Relaxed structures from a DFT study of Cu on Ti's site in TiO2 (P42/mnm)

They can include metastable forms, forms that only their symmetry keeps from distorting, and reference structures, such as a clean host or a free molecule. Many lattices were held, and may come from another functional. Learned potentials proposed many of the starting structures, and made any amorphous part.

A supercell with the defect (1 Cu, 96 O and 47 Ti atoms, net moment 3 μB), relaxed in HSE06:
144
Lattice="0 9.1924 8.8595 9.1924 0 -8.8595 0 9.1924 -8.8595" pbc="T T T"
O 7.787 7.789 -14.752
Ti 9.121 9.179 -14.792
O 8.305 10.083 -13.283
Ti 9.131 4.531 -11.817
O 7.785 7.784 -11.811
Ti 4.57 9.164 -11.812
O 6.001 10.596 -11.804
O 7.789 12.385 -11.805
Ti 9.173 13.749 -11.809
Ti 6.907 6.952 -10.36
O 8.299 5.489 -10.334
O 5.488 8.29 -10.338
O 3.707 10.085 -10.334
O 8.298 10.087 -10.337
Ti 6.889 11.432 -10.348
O 5.489 12.896 -10.335
O 8.3 14.677 -10.334
O 7.786 3.188 -8.855
Ti 9.191 4.669 -8.859
O 6.003 5.991 -8.852
O 3.182 7.787 -8.87
O 7.787 7.787 -8.862
Ti 4.584 9.249 -8.865
O 1.397 10.583 -8.862
O 5.996 10.594 -8.867
O 7.79 12.387 -8.859
Ti 4.603 13.704 -8.867
Ti 9.137 13.793 -8.862
O 7.799 16.982 -8.867
Cu 9.168 0.018 -8.844
Ti 4.67 4.508 -8.825
Ti 6.975 2.315 -7.386
O 5.492 3.698 -7.365
O 3.712 5.476 -7.381
O 8.302 5.492 -7.383
Ti 6.852 6.868 -7.41
Ti 2.245 6.983 -7.412
O 5.491 8.294 -7.383
O 3.698 10.078 -7.385
O 8.292 10.087 -7.389
Ti 2.225 11.418 -7.409
Ti 6.913 11.529 -7.364
O 5.481 12.897 -7.393
O 8.303 14.682 -7.383
Ti 6.85 16.037 -7.406
O 8.281 0.914 -7.343
O 0.9 8.292 -7.344
Ti 9.176 9.187 -6.006
O 5.996 1.404 -5.891
O 3.192 3.189 -5.891
O 7.784 3.198 -5.895
Ti 4.506 4.649 -5.93
O 1.404 5.996 -5.901
O 6.008 6.004 -5.895
O 3.199 7.787 -5.906
O 7.793 7.791 -5.902
Ti 4.596 9.135 -5.91
O 1.406 10.6 -5.901
O 5.991 10.607 -5.909
O 3.193 12.388 -5.901
O 7.773 12.388 -5.912
Ti 4.49 13.818 -5.907
O 6.001 15.194 -5.909
Ti 6.951 6.87 -4.462
O 8.277 10.113 -4.461
Ti 2.344 11.467 -4.454
Ti 6.812 11.515 -4.459
Ti 6.924 16.064 -4.451
O 3.7 0.891 -4.422
Ti 2.365 2.301 -4.438
Ti 6.83 2.361 -4.439
O 5.491 3.704 -4.412
O 3.701 5.495 -4.425
O 8.302 5.495 -4.422
Ti 2.267 6.903 -4.405
O 0.898 8.297 -4.427
O 5.499 8.304 -4.427
O 3.7 10.083 -4.432
O 0.897 12.901 -4.425
O 5.487 12.898 -4.435
O 3.709 14.677 -4.419
O 8.297 14.682 -4.431
O 5.482 17.485 -4.424
O 3.173 3.181 -2.954
Ti 4.67 4.675 -2.952
O 1.412 6.006 -2.952
O 6.003 6.009 -2.958
O 3.195 7.787 -2.953
Ti 0.038 9.245 -3.014
Ti 4.604 9.167 -2.954
Ti 9.098 9.339 -3.042
O 1.407 10.598 -2.951
O 5.992 10.599 -2.961
O 7.784 12.388 -2.96
Ti 4.656 13.806 -2.981
O 7.826 7.797 -2.935
O 3.201 12.381 -2.949
O 1.397 15.209 -2.935
O 6.003 15.183 -2.95
O 3.175 16.989 -2.932
Ti 2.275 2.342 -1.499
O 0.888 3.7 -1.48
O 3.705 5.49 -1.476
Ti 2.307 6.839 -1.484
Ti 6.936 6.976 -1.457
O 0.898 8.297 -1.473
O 5.494 8.305 -1.482
O 3.704 10.084 -1.473
O 8.279 10.1 -1.506
Ti 6.898 11.436 -1.455
Ti 2.328 11.547 -1.494
O 0.901 12.896 -1.477
O 5.5 12.886 -1.477
O 3.727 14.655 -1.476
Ti 2.414 15.927 -1.459
O 0.9 17.484 -1.457
Ti 0.021 9.162 -0.074
O 3.183 3.186 0
O 1.405 5.998 -0.001
O 6.008 6.011 0.002
O 3.196 7.788 0.009
Ti 4.567 9.233 0.003
O 1.402 10.594 0.004
O 6.001 10.598 0.005
O 3.199 12.378 -0.001
O 1.406 15.198 -0.007
O 0.891 3.701 1.482
O 3.694 5.495 1.474
Ti 2.363 6.935 1.492
O 0.893 8.296 1.467
O 5.492 8.302 1.484
O 3.704 10.087 1.477
Ti 2.241 11.448 1.462
O 0.898 12.893 1.479
Ti 0.071 4.599 2.95
O 1.402 10.592 2.947
O 1.401 6.006 2.964
O 3.183 7.791 2.958
Ti 4.664 9.197 2.951
Ti 0.069 13.8 2.955
O 0.88 8.315 4.426
O 0.886 12.886 4.431
Ti 2.197 6.976 4.455
O 1.395 10.562 5.929
